Relaxed structures: Pm-3m BaZrO3(110) on R-3 ZnTiO3(10-14)

3 cells of BaZrO3(110) on 2 of ZnTiO3(10-14), with [1-11] along [20-2-1]; the film is strained by +2.5% and −1.3% in the plane and −0.4% along its normal. The learned potential PET-MAD placed the film on the substrate, for up to three pairs of terminations. DFT then relaxed up to 6 Å on each side of the interface, with the rest of the substrate held and the rest of the film rigid, and the same atoms of each slab alone.

The interface (21 Ba, 147 O, 28 Ti, 28 Zn and 21 Zr atoms), relaxed in r2SCAN+rVV10:
245
Lattice="0 7.4494 0 -10.1388 0 0 0 0 53.76" pbc="T T F"
O -6.648 0.071 7.142
O -1.579 0.071 7.142
O -9.39 1.161 7.827
O -4.321 1.161 7.827
O -5.779 4.83 7.828
O -0.71 4.83 7.828
Ti -5.316 6.61 8.096
Ti -0.246 6.61 8.096
Zn -5.195 2.859 8.296
Zn -0.125 2.859 8.296
Ti -7.755 0.662 8.439
Ti -2.686 0.662 8.439
O -8.563 6.26 8.645
O -3.494 6.26 8.645
Zn -7.548 4.574 8.684
Zn -2.478 4.574 8.684
O -7.04 2.454 8.834
O -1.971 2.454 8.834
O -6.146 7.142 9.633
O -1.076 7.142 9.633
O -9.173 3.591 9.799
O -4.103 3.591 9.799
O -8.354 0.894 10.503
O -3.285 0.894 10.503
O -6.785 4.522 10.613
O -1.715 4.522 10.613
Ti -7.644 2.582 10.805
Ti -2.575 2.582 10.805
Zn -7.632 6.346 10.923
Zn -2.563 6.346 10.923
Zn -5.109 0.449 11.187
Zn -0.04 0.449 11.187
Ti -5.089 4.131 11.302
Ti -0.02 4.131 11.302
O -5.95 2.239 11.522
O -0.88 2.239 11.522
O -9.443 5.835 11.596
O -4.373 5.835 11.596
O -8.608 3.185 12.313
O -3.538 3.185 12.313
O -6.622 6.996 12.513
O -1.552 6.996 12.513
O -5.77 4.363 13.229
O -0.7 4.363 13.229
O -9.286 0.5 13.263
O -4.217 0.5 13.263
Ti -5.069 6.076 13.54
Ti 0 6.076 13.54
Zn -5.069 2.292 13.614
Zn 0 2.292 13.614
Zn -7.604 3.907 13.929
Zn -2.535 3.907 13.929
Ti -7.604 0.123 14.004
Ti -2.535 0.123 14.004
O -6.904 1.836 14.315
O -1.835 1.836 14.315
O -8.457 5.699 14.281
O -3.387 5.699 14.281
O -6.052 6.652 15.031
O -0.982 6.652 15.031
O -9.157 2.996 15.228
O -4.087 2.996 15.228
O -8.304 0.363 15.944
O -3.235 0.363 15.944
O -6.752 3.949 15.978
O -1.682 3.949 15.978
Ti -7.604 2.076 16.255
Ti -2.535 2.076 16.255
Zn -7.604 5.742 16.33
Zn -2.535 5.742 16.33
Zn -5.069 7.356 16.645
Zn 0 7.356 16.645
Ti -5.069 3.573 16.719
Ti 0 3.573 16.719
O -5.922 1.7 16.996
O -0.852 1.7 16.996
O -9.439 5.286 17.03
O -4.369 5.286 17.03
O -8.586 2.653 17.747
O -3.517 2.653 17.747
O -6.622 6.446 17.943
O -1.552 6.446 17.943
O -5.77 3.813 18.66
O -0.7 3.813 18.66
O -9.286 7.399 18.693
O -4.217 7.399 18.693
Zn -5.069 1.742 19.045
Zn 0 1.742 19.045
Ti -5.069 5.526 18.971
Ti 0 5.526 18.971
Zn -7.604 3.357 19.36
Zn -2.535 3.357 19.36
Ti -7.604 7.023 19.435
Ti -2.535 7.023 19.435
O -6.904 1.286 19.746
O -1.835 1.286 19.746
O -8.457 5.15 19.712
O -3.387 5.15 19.712
O -6.061 6.073 20.463
O -0.972 6.117 20.462
O -9.123 2.457 20.642
O -4.045 2.476 20.628
O -6.712 3.425 21.432
O -3.21 7.247 21.399
O -8.272 7.253 21.41
O -1.649 3.433 21.465
Ti -2.476 1.508 21.632
Ti -7.563 1.514 21.673
Zn -7.527 5.217 21.884
Zn -2.43 5.243 21.865
Ti -10.071 3.067 22.134
Ti -5.023 3.088 22.111
Zn -5.04 6.67 22.061
Zn -10.124 6.84 22.099
O -5.859 1.084 22.274
O -0.814 1.193 22.362
O -4.279 4.742 22.479
O -9.381 4.793 22.456
O -3.541 2.009 23.12
O -8.534 2.118 23.151
O -1.44 5.991 23.463
O -6.45 5.858 23.55
Zn -5.06 1.079 24.14
O -5.677 3.17 24.076
O -0.543 3.296 24.084
O -9.22 6.952 24.225
Zn -2.372 2.804 24.435
Ti -10.052 5.031 24.43
O -4.133 6.791 24.457
Zn -9.96 1.327 24.615
Ti -4.9 4.811 24.615
Zn -7.555 2.733 24.831
Ti -7.548 6.637 24.896
O -6.737 0.841 25.007
Ti -2.368 6.724 25.045
O -1.735 1.014 25.085
O -3.234 4.351 25.068
O -8.37 4.605 25.088
O -0.877 5.464 25.979
O -9.097 2.006 26.276
O -5.604 4.707 26.342
O -7.628 6.667 26.755
O -2.858 7.004 26.836
Zr -8.421 0.819 27.808
Ba -1.597 1.947 27.813
O -6.602 2.105 27.839
Ba -8.409 4.447 27.752
Ba -5.174 7.071 27.841
Zr -5.014 3.446 27.928
O -3.148 4.307 28.049
Zr -1.642 5.795 27.952
O -0.027 7.185 28.091
O -4.113 1.913 29.121
O -0.612 4.472 29.185
O -9.149 2.097 29.326
O -5.804 4.572 29.307
O -7.519 7.12 29.428
O -2.421 6.878 29.511
Zr -3.315 0.819 30.786
Ba -6.717 2.054 30.792
O -1.621 2.08 30.752
Zr -10.048 3.309 30.778
O -8.35 4.545 30.837
Zr -6.725 5.84 30.829
O -4.998 7.037 30.834
Ba -10.052 7.065 30.809
Ba -3.294 4.584 30.865
O -9.218 2.078 32.277
O -4.148 2.078 32.277
O -5.838 4.561 32.277
O -0.769 4.561 32.277
O -7.528 7.044 32.277
O -2.459 7.044 32.277
Zr -8.373 0.836 33.755
O -6.683 2.078 33.755
Ba -1.614 2.078 33.755
Zr -4.993 3.32 33.755
Ba -8.373 4.561 33.755
O -3.304 4.561 33.755
Zr -1.614 5.803 33.755
O -10.063 7.044 33.755
Ba -4.993 7.044 33.755
O -9.218 2.078 35.232
O -4.148 2.078 35.232
O -5.838 4.561 35.232
O -0.769 4.561 35.232
O -7.528 7.044 35.232
O -2.459 7.044 35.232
Zr -3.304 0.836 36.71
Ba -6.683 2.078 36.71
O -1.614 2.078 36.71
Zr -10.063 3.32 36.71
O -8.373 4.561 36.71
Ba -3.304 4.561 36.71
Zr -6.683 5.803 36.71
Ba -10.063 7.044 36.71
O -4.993 7.044 36.71
O -9.218 2.078 38.188
O -4.148 2.078 38.188
O -5.838 4.561 38.188
O -0.769 4.561 38.188
O -7.528 7.044 38.188
O -2.459 7.044 38.188
Zr -8.373 0.836 39.666
O -6.683 2.078 39.666
Ba -1.614 2.078 39.666
Zr -4.993 3.32 39.666
Ba -8.373 4.561 39.666
O -3.304 4.561 39.666
Zr -1.614 5.803 39.666
O -10.063 7.044 39.666
Ba -4.993 7.044 39.666
O -9.218 2.078 41.144
O -4.148 2.078 41.144
O -5.838 4.561 41.144
O -0.769 4.561 41.144
O -7.528 7.044 41.144
O -2.459 7.044 41.144
Zr -3.326 0.867 42.637
Ba -6.68 2.096 42.587
O -1.606 2.058 42.635
Zr -10.085 3.351 42.637
O -8.365 4.541 42.635
Ba -3.3 4.579 42.587
Zr -6.705 5.834 42.637
O -4.986 7.024 42.635
Ba -10.059 7.062 42.587
O -9.113 1.917 43.908
O -5.734 4.4 43.908
O -2.354 6.883 43.908
O -4.077 1.933 44.242
O -0.698 4.416 44.242
O -7.457 6.899 44.242
Zr -8.501 1.034 45.553
Ba -1.67 2.113 45.635
Zr -5.122 3.518 45.553
Ba -8.429 4.596 45.635
Zr -1.742 6.001 45.553
Ba -5.05 7.079 45.635
O -6.588 1.936 45.675
O -3.209 4.419 45.675
O -9.968 6.902 45.675
O -9.423 2.334 46.622
O -6.043 4.817 46.622
O -2.664 7.3 46.622

The strained slab of Pm-3m BaZrO3(110) alone (21 Ba, 63 O and 21 Zr atoms), relaxed in r2SCAN+rVV10:
105
Lattice="0 7.4494 0 -10.1388 0 0 0 0 33.6" pbc="T T F"
O -9.412 2.315 6.892
O -6.034 4.798 6.893
O -2.653 7.281 6.892
O -6.58 1.93 7.843
O -3.201 4.412 7.841
O -9.962 6.898 7.847
Ba -1.664 2.105 7.864
Ba -8.423 4.588 7.867
Ba -5.043 7.071 7.866
Zr -8.489 1.023 7.965
Zr -5.111 3.506 7.964
Zr -1.732 5.989 7.964
O -4.07 1.926 9.267
O -0.691 4.408 9.267
O -7.449 6.892 9.267
O -9.102 1.911 9.607
O -5.724 4.394 9.606
O -2.348 6.874 9.606
Zr -3.32 0.859 10.873
Ba -6.672 2.091 10.924
O -1.601 2.052 10.876
Zr -10.079 3.342 10.873
O -8.362 4.538 10.876
Ba -3.293 4.574 10.924
Zr -6.7 5.826 10.874
O -4.982 7.021 10.878
Ba -10.052 7.058 10.922
O -9.213 2.071 12.366
O -4.143 2.071 12.366
O -5.833 4.554 12.366
O -0.764 4.554 12.366
O -7.523 7.038 12.366
O -2.453 7.038 12.366
Zr -8.368 0.83 13.844
O -6.678 2.071 13.844
Ba -1.609 2.071 13.844
Zr -4.988 3.313 13.844
Ba -8.368 4.554 13.844
O -3.298 4.554 13.844
Zr -1.609 5.796 13.844
O -10.057 7.038 13.844
Ba -4.988 7.038 13.844
O -9.213 2.071 15.322
O -4.143 2.071 15.322
O -5.833 4.554 15.322
O -0.764 4.554 15.322
O -7.523 7.038 15.322
O -2.453 7.038 15.322
Zr -3.298 0.83 16.799
Ba -6.678 2.071 16.799
O -1.609 2.071 16.799
Zr -10.057 3.313 16.799
O -8.368 4.554 16.799
Ba -3.298 4.554 16.799
Zr -6.678 5.796 16.799
Ba -10.057 7.038 16.799
O -4.988 7.038 16.799
O -9.213 2.071 18.277
O -4.143 2.071 18.277
O -5.833 4.554 18.277
O -0.764 4.554 18.277
O -7.523 7.038 18.277
O -2.453 7.038 18.277
Zr -8.368 0.83 19.755
O -6.678 2.071 19.755
Ba -1.609 2.071 19.755
Zr -4.988 3.313 19.755
Ba -8.368 4.554 19.755
O -3.298 4.554 19.755
Zr -1.609 5.796 19.755
O -10.057 7.038 19.755
Ba -4.988 7.038 19.755
O -9.213 2.071 21.233
O -4.143 2.071 21.233
O -5.833 4.554 21.233
O -0.764 4.554 21.233
O -7.523 7.038 21.233
O -2.453 7.038 21.233
Zr -3.32 0.861 22.726
Ba -6.675 2.089 22.676
O -1.601 2.052 22.724
Zr -10.08 3.344 22.726
O -8.36 4.535 22.724
Ba -3.295 4.572 22.676
Zr -6.7 5.827 22.726
O -4.98 7.018 22.724
Ba -10.054 7.055 22.676
O -9.108 1.911 23.998
O -5.728 4.394 23.998
O -2.349 6.877 23.998
O -4.072 1.926 24.331
O -0.693 4.409 24.331
O -7.452 6.892 24.331
Zr -8.496 1.028 25.642
Zr -5.116 3.511 25.642
Zr -1.737 5.994 25.642
Ba -1.665 2.106 25.724
Ba -8.424 4.59 25.724
Ba -5.045 7.073 25.724
O -6.583 1.929 25.764
O -3.204 4.412 25.764
O -9.963 6.895 25.764
O -9.418 2.327 26.711
O -6.038 4.81 26.711
O -2.659 7.293 26.711
